Relaxed crystal structures

NaMn2O4 (Pnma), relaxed in r2SCAN+U:
{"group": "Pnma", "cell": {"a": 8.866, "b": 2.86, "c": 11.188}, "sites": [["Na", "4c", 0.2491, 0.25, 0.1646], ["Mn", "4c", 0.0717, 0.25, 0.3897], ["Mn", "4c", 0.0807, 0.25, 0.9045], ["O", "4c", 0.0675, 0.25, 0.5862], ["O", "4c", 0.286, 0.25, 0.8489], ["O", "4c", 0.3834, 0.25, 0.5196], ["O", "4c", 0.4739, 0.25, 0.3044]]}

NaMnSi2O6 (C2/c), relaxed in r2SCAN+U:
{"group": "C2/c", "cell": {"a": 9.523, "b": 8.618, "c": 5.369, "beta": 105.1}, "sites": [["Na", "4e", 0, 0.2022, 0.25], ["Mn", "4e", 0, 0.5937, 0.25], ["Si", "8f", 0.2055, 0.0885, 0.7522], ["O", "8f", 0.1183, 0.4234, 0.1636], ["O", "8f", 0.1387, 0.2596, 0.695], ["O", "8f", 0.1435, 0.0082, 0.98]]}

RbBaMnO4 (Pnma), relaxed in r2SCAN+U:
{"group": "Pnma", "cell": {"a": 7.905, "b": 5.876, "c": 10.315}, "sites": [["Rb", "4c", 0.1547, 0.25, 0.0852], ["Ba", "4c", 0.4939, 0.25, 0.8075], ["Mn", "4c", 0.2303, 0.25, 0.4165], ["O", "4c", 0.0171, 0.25, 0.4204], ["O", "4c", 0.303, 0.25, 0.5714], ["O", "8d", 0.2039, 0.5122, 0.8392]]}

Sr2MnZrO6 (Fm-3m), relaxed in r2SCAN+U:
{"group": "Fm-3m", "cell": {"a": 7.918}, "sites": [["Sr", "8c", 0.25, 0.25, 0.25], ["Mn", "4a", 0, 0, 0], ["Zr", "4b", 0.5, 0.5, 0.5], ["O", "24e", 0.2394, 0, 0]]}

Sr2MnZrO6 (I4/m), relaxed in r2SCAN+U:
{"group": "I4/m", "cell": {"a": 5.582, "c": 7.948}, "sites": [["Sr", "4d", 0, 0.5, 0.25], ["Mn", "2a", 0, 0, 0], ["Zr", "2b", 0, 0, 0.5], ["O", "4e", 0, 0, 0.2395], ["O", "8h", 0.2671, 0.2114, 0]]}
